Relaxed structures: R-3m CdCN2(01-12) on F-43m YNiSb(110)

3 cells of CdCN2(01-12) on 2 of YNiSb(110), with [20-2-1] along [001]; the film is strained by +3.1% and −2.2% in the plane and +0.4% along its normal. The learned potential PET-MAD placed the film on the substrate, for up to three pairs of terminations. DFT then relaxed up to 6 Å on each side of the interface, with the rest of the substrate held and the rest of the film rigid, and the same atoms of each slab alone.

The interface (21 C, 21 Cd, 42 N, 20 Ni, 20 Sb and 20 Y atoms), relaxed in r2SCAN+rVV10:
144
Lattice="0 6.312 0 -8.9265 0 0 0 0 53.76" pbc="T T F"
Sb -6.695 0.065 6.782
Sb -2.231 0.065 6.782
Y -6.698 3.201 6.843
Y -2.234 3.201 6.843
Ni -4.467 1.512 7.033
Ni -0.003 1.512 7.033
Sb -4.465 3.168 9.068
Sb -0.002 3.168 9.068
Ni -6.695 4.711 9.085
Ni -2.232 4.711 9.085
Y -4.463 6.306 9.091
Y 0 6.306 9.091
Sb -6.695 0 11.318
Sb -2.232 0 11.318
Ni -4.463 1.578 11.318
Ni 0 1.578 11.318
Y -6.695 3.156 11.318
Y -2.232 3.156 11.318
Y -4.463 0 13.549
Y 0 0 13.549
Sb -4.463 3.156 13.549
Sb 0 3.156 13.549
Ni -6.695 4.734 13.549
Ni -2.232 4.734 13.549
Sb -6.695 0 15.781
Sb -2.232 0 15.781
Ni -4.463 1.578 15.781
Ni 0 1.578 15.781
Y -6.695 3.156 15.781
Y -2.232 3.156 15.781
Y -4.463 0 18.012
Y 0 0 18.012
Sb -4.463 3.156 18.012
Sb 0 3.156 18.012
Ni -6.695 4.734 18.012
Ni -2.232 4.734 18.012
Sb -6.695 0 20.244
Sb -2.232 0 20.244
Ni -4.463 1.578 20.244
Ni 0 1.578 20.244
Y -6.695 3.156 20.244
Y -2.232 3.156 20.244
Sb 0 3.152 22.436
Sb -4.46 3.155 22.459
Ni -6.691 4.746 22.458
Ni -2.229 4.739 22.461
Y -8.924 6.306 22.509
Y -4.459 6.31 22.493
Y -6.736 3.126 24.64
Ni -8.918 1.512 24.745
Ni -4.473 1.586 24.725
Y -2.184 3.117 24.657
Sb -6.668 0.004 24.765
Sb -2.243 6.3 24.77
Sb -4.477 3.343 26.646
Ni -2.252 4.698 26.804
Sb -8.888 3.356 26.85
Ni -6.609 4.759 26.86
Y -8.897 0.133 27.108
Y -4.467 0.087 27.201
N -2.85 5.433 28.686
N -4.878 1.252 29.136
N -0.579 0.907 29.348
Cd -6.238 5.027 29.416
C -2.613 4.495 29.451
C -5.712 1.994 29.675
Cd -8.762 3.08 29.717
Cd -2.765 1.33 29.779
C -0.084 6.267 29.958
N -6.514 2.714 30.225
N -2.331 3.555 30.188
N -8.46 5.302 30.443
N -5.719 5.267 31.841
N -2.957 0.992 32.025
N -8.922 2.961 32.176
C -5.16 4.335 32.414
Cd -5.246 1.146 32.524
Cd -2.276 3.274 32.515
C -2.304 0.085 32.552
C -8.226 2.062 32.621
Cd -8.113 5.201 32.617
N -7.504 1.158 33.05
N -4.608 3.385 32.979
N -1.65 5.501 33.066
N -4.992 0.816 34.852
N -2.017 2.92 34.852
N -7.968 5.024 34.852
Cd -7.353 0.927 35.354
C -1.404 1.98 35.355
Cd -4.378 3.031 35.354
C -7.355 4.085 35.355
Cd -1.402 5.136 35.354
C -4.379 6.189 35.355
N -0.789 1.042 35.856
N -6.74 3.147 35.856
N -3.764 5.25 35.856
N -7.148 0.708 37.685
N -4.173 2.812 37.685
N -1.197 4.916 37.685
Cd -0.583 0.82 38.187
C -3.56 1.873 38.188
Cd -6.534 2.924 38.187
C -0.584 3.977 38.188
Cd -3.558 5.028 38.187
C -6.535 6.081 38.188
N -2.944 0.935 38.69
N -8.895 3.039 38.69
N -5.92 5.143 38.69
N -0.377 0.601 40.519
N -6.328 2.705 40.519
N -3.353 4.809 40.519
Cd -2.738 0.713 41.02
C -5.715 1.766 41.022
Cd -8.689 2.817 41.02
C -2.74 3.87 41.022
Cd -5.714 4.921 41.02
C -8.691 5.974 41.022
N -5.1 0.828 41.523
N -2.125 2.932 41.523
N -8.076 5.036 41.523
N -2.552 0.426 43.347
N -8.503 2.53 43.347
N -5.527 4.634 43.347
C -7.845 1.594 43.789
C -4.87 3.699 43.789
C -1.894 5.802 43.789
Cd -4.866 0.539 43.859
Cd -1.89 2.643 43.859
Cd -7.841 4.747 43.859
N -7.189 0.662 44.234
N -4.213 2.766 44.234
N -1.238 4.87 44.234
N -4.735 0.355 46.267
N -1.76 2.459 46.267
N -7.711 4.563 46.267
Cd -7.075 0.509 46.564
C -1.077 1.494 46.646
Cd -4.1 2.613 46.564
C -7.028 3.598 46.646
Cd -1.124 4.717 46.564
C -4.052 5.702 46.646
N -0.406 0.546 47.006
N -6.357 2.65 47.006
N -3.381 4.754 47.006

The strained slab of R-3m CdCN2(01-12) alone (21 C, 21 Cd and 42 N atoms), relaxed in r2SCAN+rVV10:
84
Lattice="0 6.312 0 -8.9265 0 0 0 0 30.72" pbc="T T F"
N -0.692 0.848 6.521
N -6.644 2.952 6.522
N -3.668 5.056 6.521
C -5.976 2.007 6.905
C -3.001 4.111 6.905
C -0.025 6.216 6.905
Cd -2.952 0.886 6.984
Cd -8.903 2.991 6.984
Cd -5.927 5.094 6.984
N -5.296 1.045 7.298
N -2.321 3.149 7.299
N -8.272 5.253 7.299
N -2.834 0.719 9.292
N -8.785 2.823 9.292
N -5.81 4.927 9.292
Cd -5.157 0.844 9.694
C -8.13 1.893 9.749
Cd -2.181 2.947 9.694
C -5.154 3.997 9.749
Cd -8.132 5.052 9.694
C -2.179 6.101 9.749
N -7.472 0.96 10.2
N -4.497 3.064 10.2
N -1.521 5.168 10.2
N -4.929 0.561 12.024
N -1.954 2.665 12.024
N -7.905 4.769 12.024
Cd -7.29 0.672 12.526
C -1.341 1.725 12.527
Cd -4.315 2.776 12.526
C -7.292 3.829 12.527
Cd -1.339 4.88 12.526
C -4.316 5.933 12.527
N -0.726 0.787 13.028
N -6.677 2.891 13.028
N -3.701 4.995 13.028
N -7.085 0.453 14.857
N -4.109 2.557 14.857
N -1.134 4.661 14.857
Cd -0.519 0.565 15.359
C -3.496 1.618 15.36
Cd -6.47 2.669 15.359
C -0.521 3.722 15.36
Cd -3.495 4.773 15.359
C -6.472 5.826 15.36
N -2.881 0.68 15.861
N -8.832 2.784 15.861
N -5.857 4.888 15.861
N -0.314 0.346 17.691
N -6.265 2.45 17.691
N -3.289 4.554 17.691
Cd -2.675 0.458 18.192
C -5.652 1.511 18.193
Cd -8.626 2.562 18.192
C -2.677 3.615 18.193
Cd -5.651 4.666 18.192
C -8.628 5.719 18.193
N -5.037 0.573 18.695
N -2.062 2.677 18.695
N -8.012 4.781 18.695
N -2.489 0.171 20.518
N -8.44 2.275 20.518
N -5.464 4.379 20.518
Cd -4.803 0.283 21.031
C -7.782 1.339 20.961
Cd -1.827 2.388 21.031
C -4.807 3.443 20.961
Cd -7.778 4.492 21.031
C -1.831 5.547 20.961
N -7.125 0.407 21.406
N -4.15 2.511 21.406
N -1.175 4.615 21.406
N -4.672 0.1 23.439
N -1.696 2.204 23.439
N -7.647 4.308 23.439
Cd -7.012 0.254 23.736
Cd -4.037 2.358 23.736
Cd -1.061 4.462 23.736
C -1.014 1.239 23.818
C -6.965 3.343 23.818
C -3.989 5.447 23.818
N -0.343 0.291 24.178
N -6.294 2.395 24.178
N -3.318 4.499 24.178
